Relaxed surfaces of TaTi2AuC2 (P63/mmc)

Miller indices refer to the conventional cell with roughly a = 3.1 Å, c = 18.4 Å. A slab's termination, or an adsorbate's site, needn't be the most stable one. Unless it was free, the lattice is the bulk crystal's, which may come from another functional.

A (0001) slab (2 Au, 4 C, 2 Ta and 4 Ti atoms), relaxed in r2SCAN with the first 5 atoms held:
12
Lattice="3.1174 0 0 -1.5587 2.6998 0 0 0 31.167" pbc="T T F"
Ti 1.559 0.9 12.28
Au 0 0 14.482
Ti 1.559 0.9 16.685
C 0 1.8 17.766
Ta 0 0 19.1
Ti 0 1.8 7.496
C 1.559 0.9 8.515
Ta 0 0 9.877
C 0 1.8 11.206
C 1.559 0.9 20.438
Ti 0 1.8 21.497
Au 0 0 23.583
